Relaxed structures from a DFT study of interstitial Si at the Si core of the Frank partial of vacancy type in SiC (P63mc)

They can include metastable forms and reference structures, such as a clean host or a free molecule. Learned potentials proposed many of the starting structures, and made any amorphous part.

The defect in the dipole's cell (C360Si361, charge +1, net moment 1 μB), relaxed in r2SCAN:
721
Lattice="15.9459 -19.0004 0.0069 16.0182 19.0004 0.1043 0 0 12.3107" pbc="T T T"
Si 21.262 -10.893 0.048
C 15.936 -9.059 0.034
Si 19.469 -8.44 0.046
Si 14.179 -8.348 0.027
C 14.193 -6.474 0.042
C 21.248 -9.004 0.054
Si 24.793 -8.069 0.078
C 19.472 -6.555 0.056
C 24.793 -6.196 0.083
Si 15.979 -5.923 0.052
Si 21.224 -5.885 0.066
Si 26.512 -5.321 0.09
C 16.026 -4.055 0.071
C 21.231 -4.023 0.072
C 10.706 -3.699 0.056
Si 17.788 -3.44 0.066
Si 22.963 -3.364 0.112
C 26.487 -3.383 0.099
Si 12.546 -3.33 0.078
C 17.868 -1.566 0.069
C 12.69 -1.507 0.144
Si 16.128 -0.936 0.093
Si 21.302 -0.936 0.075
C 28.143 -0.495 0.116
C 16.126 0.928 0.095
Si 14.389 1.545 0.146
C 8.987 2.858 0.113
C 24.696 3.135 0.142
C 14.296 3.402 0.123
Si 26.522 3.442 0.144
Si 10.734 3.734 0.136
Si 16.033 4.047 0.098
C 26.591 5.329 0.116
C 10.688 5.59 0.106
Si 7.116 5.735 0.068
C 16.014 5.919 0.091
Si 23.069 6.346 0.096
Si 12.458 6.355 0.103
Si 17.773 6.562 0.08
C 7.122 7.64 0.071
C 12.467 8.231 0.096
Si 10.656 8.652 0.093
Si 15.997 9.055 0.086
C 10.658 10.53 0.09
C 15.984 10.953 0.087
Si 14.185 11.496 0.104
C 14.167 13.416 0.125
Si 28.22 -2.524 0.182
C 23.074 -1.503 0.16
Si 10.978 -0.871 0.205
C 11.043 0.916 0.262
Si 9.223 1.02 0.383
Si 24.276 1.361 0.426
Si 6.354 0.232 1.229
C 7.994 -3.313 1.411
Si 4.455 -2.304 1.441
C 4.489 -0.357 1.367
C 16.778 -16.753 1.501
C 18.616 -14.201 1.533
C 13.227 -14.027 1.525
Si 15.031 -13.478 1.532
C 15.04 -11.559 1.55
C 9.724 -11.062 1.54
C 7.941 -8.371 1.514
Si 11.514 -8.126 1.546
C 6.16 -5.668 1.491
Si 7.966 -5.216 1.472
C 2.625 -2.904 1.483
Si 0.79 0.321 1.474
Si 22.1 1.545 1.476
C 6.348 2.281 1.484
Si 2.664 2.878 1.488
Si 20.406 -13.522 1.554
C 20.398 -11.593 1.579
Si 18.607 -10.996 1.567
Si 13.287 -10.799 1.55
C 18.595 -9.097 1.58
C 13.266 -8.912 1.56
C 23.921 -8.765 1.615
Si 16.829 -8.45 1.576
Si 22.114 -8.321 1.599
C 16.839 -6.563 1.59
C 22.113 -6.453 1.604
C 11.517 -6.249 1.556
Si 18.603 -5.941 1.596
Si 13.337 -5.82 1.582
Si 23.862 -5.742 1.626
C 18.635 -4.069 1.607
C 13.395 -3.974 1.614
C 23.84 -3.925 1.637
Si 15.179 -3.414 1.613
Si 20.381 -3.421 1.61
Si 9.813 -3.006 1.598
Si 25.487 -3.008 1.636
C 15.276 -1.551 1.638
C 20.459 -1.56 1.61
Si 18.708 -0.941 1.612
C 30.89 -0.32 1.615
Si 27.163 0.483 1.617
C 18.67 0.924 1.588
Si 16.942 1.559 1.632
C 27.36 2.513 1.603
Si 29.183 3.03 1.618
Si 8.038 3.299 1.628
C 16.893 3.434 1.635
C 22.072 3.391 1.602
Si 18.636 4.054 1.614
C 8.028 5.207 1.617
C 23.925 5.675 1.649
C 13.374 5.828 1.643
C 18.641 5.928 1.618
Si 9.776 6.079 1.64
Si 25.744 6.052 1.647
Si 15.127 6.521 1.631
Si 20.412 6.512 1.614
C 9.793 7.961 1.632
Si 7.979 8.356 1.612
C 15.126 8.405 1.627
C 20.417 8.393 1.617
Si 23.987 8.745 1.63
Si 13.328 8.912 1.636
Si 18.655 9.072 1.618
C 13.318 10.807 1.639
C 18.642 10.971 1.617
Si 11.509 11.263 1.628
Si 22.198 11.424 1.612
Si 16.86 11.617 1.625
C 11.495 13.181 1.629
C 16.843 13.543 1.626
Si 18.638 14.17 1.606
Si 14.983 16.729 1.63
C 29.143 -3.027 1.704
Si 24.203 -1.137 1.659
Si 13.548 -0.915 1.678
C 25.232 0.436 1.74
C 13.569 0.924 1.701
C 11.68 3.314 1.684
Si 23.86 3.836 1.664
Si 13.411 3.978 1.662
Si 13.233 14.013 1.659
C 9.947 -1.177 1.776
Si 11.829 1.501 1.774
C 8.763 -0.071 2.033
C 7.282 -0.561 2.609
Si 7.177 -2.507 2.908
Si 3.564 0.305 2.942
Si 15.871 -16.093 3.046
C 8.83 -5.938 3.027
Si 5.309 -4.943 3.025
C 5.341 -3 2.988
C 1.715 -0.326 2.997
C 21.247 0.91 3.025
C 3.583 2.236 3.017
Si 5.403 2.905 3.033
C 14.034 -16.689 3.052
C 15.909 -14.168 3.067
Si 17.711 -13.554 3.075
Si 12.378 -13.283 3.069
C 17.714 -11.635 3.099
C 12.379 -11.368 3.082
Si 15.941 -10.961 3.094
Si 21.262 -10.894 3.125
Si 10.635 -10.541 3.076
C 15.933 -9.067 3.107
C 21.248 -9.006 3.132
C 10.601 -8.655 3.08
Si 14.178 -8.352 3.102
Si 19.471 -8.439 3.122
Si 8.844 -7.833 3.051
C 19.477 -6.551 3.133
C 14.193 -6.477 3.118
Si 15.978 -5.924 3.129
Si 21.232 -5.879 3.142
Si 10.658 -5.559 3.094
C 16.025 -4.056 3.149
C 21.248 -4.011 3.146
C 10.706 -3.699 3.133
Si 17.786 -3.44 3.146
Si 21.349 -0.923 3.125
Si 19.516 1.55 3.109
C 19.485 3.421 3.149
Si 21.232 4.008 3.14
C 5.381 4.866 3.084
Si 7.116 5.735 3.144
C 7.123 7.641 3.146
C 19.525 13.507 3.146
Si 17.727 16.747 3.13
Si 24.796 -8.066 3.159
C 24.799 -6.196 3.163
Si 26.518 -5.298 3.172
C 26.488 -3.363 3.176
Si 12.546 -3.33 3.156
Si 22.985 -3.336 3.172
Si 28.155 -2.369 3.201
C 17.863 -1.568 3.154
C 12.69 -1.507 3.222
C 23.153 -1.431 3.193
Si 16.125 -0.936 3.176
C 28.045 -0.279 3.172
Si 29.955 0.355 3.158
C 16.118 0.927 3.182
Si 14.385 1.546 3.229
C 8.988 2.858 3.19
C 24.691 3.091 3.193
Si 26.539 3.325 3.162
C 14.294 3.403 3.202
Si 10.735 3.733 3.214
Si 16.031 4.049 3.178
C 26.595 5.257 3.167
C 10.689 5.59 3.184
C 16.012 5.921 3.17
C 21.269 5.864 3.157
Si 23.065 6.349 3.177
Si 12.458 6.356 3.181
Si 17.77 6.565 3.16
C 12.466 8.231 3.175
C 23.071 8.22 3.169
C 17.77 8.456 3.158
Si 10.658 8.657 3.169
Si 21.316 8.964 3.158
Si 15.993 9.062 3.165
C 10.661 10.538 3.164
C 21.3 10.852 3.152
C 15.977 10.964 3.165
Si 14.177 11.519 3.178
Si 19.536 11.586 3.154
C 14.154 13.455 3.194
Si 15.93 14.172 3.168
C 15.904 16.106 3.166
Si 10.978 -0.87 3.283
C 11.044 0.917 3.341
Si 24.468 1.266 3.408
Si 9.224 1.02 3.461
Si 6.354 0.232 4.306
C 4.489 -0.356 4.444
Si 7.966 -5.215 4.549
C 7.994 -3.313 4.489
Si 4.454 -2.303 4.52
Si 0.788 0.327 4.549
Si 22.158 1.516 4.504
C 16.779 -16.749 4.578
C 18.616 -14.199 4.609
C 13.23 -14.022 4.607
Si 15.031 -13.476 4.61
Si 20.405 -13.522 4.63
C 15.04 -11.558 4.629
C 9.725 -11.075 4.607
Si 18.606 -10.996 4.642
Si 13.286 -10.803 4.622
C 13.265 -8.914 4.633
Si 16.829 -8.451 4.649
C 7.942 -8.371 4.591
Si 11.515 -8.125 4.62
C 11.518 -6.248 4.633
C 6.161 -5.668 4.569
C 2.621 -2.902 4.562
C 6.348 2.281 4.56
Si 2.664 2.88 4.565
C 20.398 -11.594 4.655
C 18.595 -9.096 4.655
C 23.92 -8.767 4.691
Si 22.115 -8.32 4.675
C 16.841 -6.563 4.665
C 22.114 -6.45 4.681
Si 18.606 -5.939 4.671
Si 13.337 -5.82 4.658
Si 23.862 -5.733 4.697
C 18.642 -4.066 4.682
C 13.394 -3.974 4.691
C 23.841 -3.91 4.707
Si 15.178 -3.414 4.691
Si 20.391 -3.412 4.68
Si 9.814 -3.006 4.675
Si 25.493 -2.999 4.715
C 29.101 -2.944 4.749
C 15.273 -1.552 4.718
C 20.491 -1.55 4.67
Si 18.727 -0.942 4.683
C 30.888 -0.304 4.691
Si 27.188 0.538 4.748
C 18.69 0.923 4.661
Si 16.954 1.558 4.709
C 27.364 2.535 4.702
Si 29.188 3.041 4.699
Si 8.038 3.299 4.705
C 16.895 3.433 4.714
C 22.089 3.362 4.661
Si 23.874 3.807 4.722
Si 13.412 3.979 4.742
Si 18.637 4.054 4.693
C 8.028 5.208 4.693
C 23.93 5.656 4.715
C 13.374 5.827 4.721
C 18.64 5.928 4.697
Si 25.748 6.031 4.703
Si 9.776 6.08 4.716
Si 15.126 6.523 4.71
Si 20.409 6.516 4.695
C 9.793 7.962 4.707
Si 7.978 8.356 4.688
C 15.124 8.408 4.705
C 20.414 8.396 4.697
Si 23.989 8.744 4.703
Si 13.327 8.917 4.712
Si 18.652 9.075 4.697
C 13.317 10.816 4.711
C 18.639 10.974 4.694
Si 11.508 11.271 4.703
Si 22.198 11.424 4.689
Si 16.856 11.624 4.702
C 11.493 13.19 4.706
C 16.838 13.549 4.705
Si 13.213 14.064 4.72
Si 18.636 14.172 4.684
Si 14.965 16.752 4.705
Si 24.233 -1.117 4.752
Si 13.546 -0.915 4.757
C 13.569 0.924 4.784
C 11.681 3.314 4.762
C 9.946 -1.177 4.854
C 25.266 0.455 4.888
Si 11.829 1.501 4.854
C 8.762 -0.07 5.111
C 7.282 -0.561 5.687
Si 7.178 -2.507 5.985
Si 3.567 0.308 6.018
C 14.044 -16.67 6.135
Si 15.881 -16.082 6.125
C 15.915 -14.158 6.146
Si 12.383 -13.26 6.143
Si 10.636 -10.535 6.144
Si 8.844 -7.831 6.128
C 8.829 -5.937 6.105
Si 5.31 -4.943 6.102
C 5.342 -3 6.064
C 1.717 -0.321 6.072
C 21.278 0.91 6.088
C 3.587 2.239 6.093
Si 5.405 2.906 6.109
Si 17.717 -13.548 6.152
C 17.717 -11.63 6.176
C 12.383 -11.353 6.16
Si 15.945 -10.954 6.168
Si 21.262 -10.894 6.201
C 15.935 -9.062 6.182
C 21.248 -9.007 6.206
C 10.6 -8.652 6.152
Si 19.471 -8.437 6.198
Si 14.179 -8.349 6.175
Si 24.795 -8.069 6.233
C 14.194 -6.475 6.194
C 19.476 -6.55 6.209
C 24.797 -6.199 6.235
Si 15.98 -5.923 6.204
Si 21.23 -5.878 6.216
Si 10.658 -5.559 6.171
C 16.027 -4.055 6.225
C 21.247 -4.009 6.22
C 10.705 -3.699 6.211
Si 17.79 -3.439 6.221
Si 12.545 -3.33 6.233
Si 22.986 -3.338 6.244
C 17.869 -1.566 6.223
Si 21.363 -0.922 6.198
Si 29.976 0.373 6.241
Si 19.543 1.547 6.179
C 19.496 3.417 6.222
Si 26.54 3.388 6.218
Si 21.247 3.993 6.206
C 5.383 4.867 6.16
C 26.596 5.296 6.237
Si 7.117 5.735 6.22
C 16.013 5.92 6.248
C 21.276 5.854 6.228
Si 23.069 6.348 6.244
Si 17.771 6.564 6.239
C 7.123 7.64 6.222
C 12.466 8.231 6.25
C 23.073 8.22 6.241
C 17.769 8.457 6.237
Si 10.657 8.654 6.245
Si 21.317 8.964 6.235
Si 15.991 9.063 6.242
C 10.66 10.534 6.237
C 21.301 10.852 6.229
C 15.973 10.968 6.241
Si 14.173 11.525 6.247
Si 19.536 11.586 6.23
C 19.526 13.507 6.221
Si 15.923 14.181 6.244
C 15.884 16.119 6.247
Si 17.72 16.752 6.207
Si 26.517 -5.304 6.251
C 26.485 -3.364 6.261
Si 28.141 -2.349 6.294
C 12.688 -1.507 6.3
C 23.168 -1.435 6.272
Si 16.13 -0.937 6.25
C 28.087 -0.248 6.271
C 16.133 0.927 6.262
Si 14.394 1.545 6.308
C 8.987 2.858 6.268
C 24.705 3.106 6.269
C 14.298 3.402 6.281
Si 10.734 3.734 6.291
Si 16.035 4.048 6.257
C 10.688 5.591 6.261
Si 12.457 6.355 6.258
C 14.143 13.474 6.255
Si 10.977 -0.871 6.361
C 11.042 0.916 6.418
Si 9.222 1.02 6.539
Si 24.477 1.28 6.49
Si 6.354 0.232 7.383
C 4.49 -0.356 7.521
C 6.161 -5.667 7.646
Si 7.966 -5.215 7.626
C 7.994 -3.313 7.566
C 2.623 -2.903 7.635
Si 4.455 -2.303 7.595
Si 0.803 0.336 7.625
Si 22.2 1.515 7.566
C 6.348 2.282 7.638
Si 2.674 2.886 7.641
C 16.794 -16.735 7.656
C 18.624 -14.192 7.686
C 13.242 -13.983 7.684
Si 15.047 -13.452 7.687
Si 20.411 -13.518 7.707
C 20.402 -11.59 7.732
C 15.047 -11.541 7.707
C 9.724 -11.046 7.68
Si 18.612 -10.99 7.718
Si 13.293 -10.787 7.698
C 18.596 -9.093 7.731
C 13.267 -8.903 7.71
C 7.94 -8.368 7.668
Si 16.83 -8.447 7.726
Si 11.513 -8.125 7.698
C 16.841 -6.56 7.742
C 11.517 -6.248 7.71
Si 18.606 -5.939 7.748
Si 13.337 -5.82 7.735
C 20.478 -1.551 7.734
C 18.723 0.923 7.744
C 22.101 3.36 7.735
C 23.917 -8.773 7.766
Si 22.111 -8.324 7.751
C 22.107 -6.457 7.756
Si 23.855 -5.752 7.769
C 18.641 -4.067 7.758
C 13.395 -3.974 7.768
C 23.83 -3.936 7.775
Si 15.179 -3.415 7.768
Si 20.389 -3.415 7.755
Si 9.813 -3.006 7.753
Si 25.479 -3.041 7.798
C 15.275 -1.553 7.792
Si 24.242 -1.133 7.837
Si 13.548 -0.916 7.833
Si 18.725 -0.942 7.754
C 30.907 -0.28 7.775
Si 27.235 0.648 7.758
Si 16.973 1.557 7.789
C 27.366 2.638 7.753
Si 29.21 3.096 7.772
Si 8.038 3.3 7.783
C 11.68 3.314 7.839
C 16.905 3.432 7.792
Si 23.875 3.834 7.78
Si 13.412 3.978 7.818
Si 18.65 4.049 7.769
C 8.027 5.208 7.771
C 23.932 5.677 7.785
C 13.373 5.827 7.798
C 18.646 5.924 7.774
Si 9.775 6.079 7.793
Si 25.743 6.078 7.764
Si 15.127 6.521 7.787
Si 20.418 6.504 7.772
C 9.793 7.961 7.784
Si 7.977 8.352 7.764
C 15.125 8.405 7.782
C 20.419 8.388 7.774
Si 23.986 8.75 7.779
Si 13.329 8.911 7.786
Si 18.656 9.071 7.774
C 13.319 10.807 7.783
C 18.642 10.971 7.771
Si 11.509 11.253 7.777
Si 22.198 11.426 7.766
Si 16.858 11.619 7.777
C 11.488 13.163 7.783
C 16.84 13.544 7.774
Si 13.21 14.024 7.797
Si 18.637 14.171 7.759
Si 14.959 16.763 7.801
C 29.079 -2.953 7.85
C 9.946 -1.177 7.932
C 25.323 0.422 7.932
C 13.569 0.923 7.858
Si 11.829 1.501 7.93
C 8.762 -0.071 8.188
C 7.281 -0.561 8.764
C 5.341 -3 9.141
Si 7.177 -2.507 9.062
C 1.722 -0.324 9.149
Si 3.569 0.308 9.096
C 14.102 -16.576 9.212
Si 15.916 -16.035 9.2
C 15.94 -14.123 9.223
Si 17.732 -13.531 9.228
Si 12.406 -13.22 9.223
C 12.394 -11.327 9.238
Si 15.954 -10.942 9.247
Si 10.635 -10.531 9.228
C 10.599 -8.65 9.234
Si 8.843 -7.831 9.206
C 8.829 -5.937 9.183
Si 10.658 -5.559 9.249
Si 5.309 -4.943 9.179
C 21.371 0.908 9.194
C 3.588 2.24 9.172
Si 5.406 2.906 9.188
C 5.383 4.868 9.239
C 17.726 -11.619 9.253
Si 21.263 -10.892 9.281
C 15.937 -9.054 9.26
C 21.248 -9.004 9.288
Si 19.469 -8.439 9.278
Si 14.179 -8.346 9.256
Si 24.783 -8.087 9.315
C 19.473 -6.554 9.289
C 14.193 -6.473 9.273
C 24.77 -6.227 9.319
Si 15.979 -5.923 9.283
Si 21.226 -5.885 9.295
Si 26.479 -5.397 9.334
C 16.027 -4.055 9.303
C 21.238 -4.022 9.299
C 10.706 -3.699 9.288
C 26.407 -3.528 9.343
Si 17.79 -3.44 9.298
Si 22.973 -3.365 9.308
Si 12.546 -3.331 9.311
C 17.87 -1.568 9.299
C 23.099 -1.505 9.289
Si 16.13 -0.938 9.326
Si 21.34 -0.937 9.26
C 28.196 0.277 9.328
Si 30.057 0.493 9.312
C 16.129 0.925 9.33
Si 19.582 1.547 9.265
C 8.987 2.858 9.346
C 24.705 3.166 9.323
C 19.51 3.414 9.304
Si 26.529 3.548 9.262
Si 16.036 4.047 9.331
Si 21.267 3.974 9.294
C 26.605 5.392 9.304
C 10.688 5.59 9.339
Si 7.117 5.735 9.299
C 21.285 5.841 9.31
C 16.014 5.918 9.324
Si 23.074 6.347 9.325
Si 12.457 6.355 9.335
Si 17.773 6.562 9.314
C 7.123 7.64 9.302
C 12.467 8.231 9.327
C 23.076 8.219 9.321
C 17.772 8.452 9.313
Si 10.657 8.651 9.323
Si 21.319 8.963 9.312
Si 15.995 9.057 9.319
C 10.656 10.531 9.318
C 21.301 10.852 9.306
C 15.98 10.958 9.317
Si 14.18 11.504 9.32
Si 19.536 11.585 9.307
C 14.155 13.437 9.325
C 19.525 13.506 9.298
Si 15.93 14.163 9.314
C 15.904 16.1 9.309
Si 17.73 16.748 9.279
C 12.689 -1.508 9.377
Si 10.978 -0.871 9.438
Si 14.392 1.545 9.381
C 14.298 3.402 9.357
Si 10.734 3.733 9.369
Si 28.099 -2.746 9.465
C 11.043 0.916 9.495
Si 24.928 1.348 9.519
Si 9.222 1.02 9.616
Si 27.056 1.293 10.336
Si 6.354 0.232 10.462
C 7.994 -3.313 10.644
C 4.49 -0.356 10.6
C 16.79 -16.744 10.732
C 7.941 -8.369 10.747
C 6.16 -5.667 10.723
Si 7.966 -5.215 10.704
C 2.624 -2.904 10.713
Si 4.455 -2.304 10.673
Si 27.41 -0.854 10.679
Si 0.803 0.325 10.703
C 6.348 2.282 10.717
Si 2.672 2.883 10.722
C 18.622 -14.194 10.765
C 13.273 -13.938 10.765
Si 20.41 -13.52 10.788
Si 15.065 -13.428 10.767
C 20.401 -11.591 10.812
C 15.059 -11.526 10.785
C 9.725 -11.054 10.769
Si 18.61 -10.991 10.8
Si 13.296 -10.784 10.783
C 18.595 -9.095 10.813
C 13.268 -8.901 10.792
Si 16.829 -8.448 10.808
Si 22.116 -8.317 10.832
Si 11.513 -8.124 10.779
C 16.839 -6.561 10.822
C 22.115 -6.442 10.839
C 11.517 -6.248 10.789
Si 18.604 -5.94 10.828
Si 13.337 -5.82 10.814
C 18.639 -4.067 10.837
C 13.395 -3.974 10.846
Si 15.179 -3.415 10.845
Si 20.388 -3.419 10.836
Si 9.814 -3.006 10.831
C 20.481 -1.552 10.82
Si 18.722 -0.943 10.833
C 30.9 -0.314 10.831
C 18.704 0.923 10.804
Si 22.14 1.459 10.788
C 22.113 3.32 10.838
Si 18.645 4.049 10.844
C 8.027 5.208 10.85
C 18.645 5.924 10.849
Si 20.416 6.508 10.845
Si 7.977 8.351 10.847
C 20.419 8.39 10.849
C 18.642 10.97 10.848
Si 22.198 11.425 10.844
Si 18.637 14.169 10.837
Si 14.986 16.71 10.849
C 23.916 -8.775 10.852
Si 23.866 -5.717 10.857
C 23.844 -3.872 10.872
C 29.181 -3.129 10.947
Si 25.507 -2.93 10.869
C 15.276 -1.553 10.869
Si 23.92 -1.058 10.889
Si 13.548 -0.916 10.91
C 13.569 0.924 10.933
Si 16.962 1.557 10.854
C 27.409 2.932 10.885
Si 29.265 3.161 10.864
Si 8.038 3.3 10.861
C 11.68 3.314 10.916
C 16.901 3.432 10.866
Si 23.881 3.816 10.883
Si 13.412 3.978 10.895
C 23.931 5.662 10.871
C 13.374 5.827 10.875
Si 9.775 6.079 10.872
Si 25.743 6.066 10.876
Si 15.128 6.519 10.864
C 9.793 7.96 10.864
C 15.128 8.402 10.859
Si 23.987 8.748 10.861
Si 13.332 8.908 10.865
Si 18.656 9.07 10.851
C 13.325 10.803 10.866
Si 11.511 11.243 10.865
Si 16.859 11.614 10.855
C 11.498 13.146 10.867
C 16.84 13.54 10.854
Si 13.253 13.952 10.896
C 9.946 -1.177 11.009
C 23.915 0.766 10.966
Si 11.829 1.501 11.006
C 8.762 -0.071 11.266
C 7.282 -0.561 11.842
Si 7.178 -2.507 12.14
C 5.342 -3 12.22
C 1.717 -0.327 12.23
Si 3.567 0.306 12.175
C 14.031 -16.691 12.277
Si 15.88 -16.093 12.278
C 15.915 -14.162 12.3
Si 17.718 -13.551 12.31
Si 12.387 -13.245 12.31
C 17.718 -11.632 12.333
C 12.385 -11.344 12.316
Si 15.949 -10.949 12.332
Si 10.634 -10.535 12.312
C 10.599 -8.652 12.313
Si 8.843 -7.832 12.285
C 8.829 -5.937 12.261
Si 10.658 -5.559 12.328
Si 5.309 -4.943 12.257
C 21.215 0.901 12.297
C 3.586 2.237 12.251
Si 5.405 2.905 12.267
C 5.382 4.866 12.318
Si 29.984 0.32 12.376
Si 19.502 1.548 12.352
C 19.49 3.419 12.381
Si 21.244 3.995 12.368
C 21.276 5.854 12.381
C 23.074 8.218 12.4
C 17.774 8.451 12.39
Si 21.318 8.962 12.389
C 21.301 10.851 12.384
Si 19.536 11.585 12.386
C 19.525 13.506 12.377
Si 15.933 14.16 12.4
C 15.906 16.1 12.393
Si 17.73 16.745 12.361
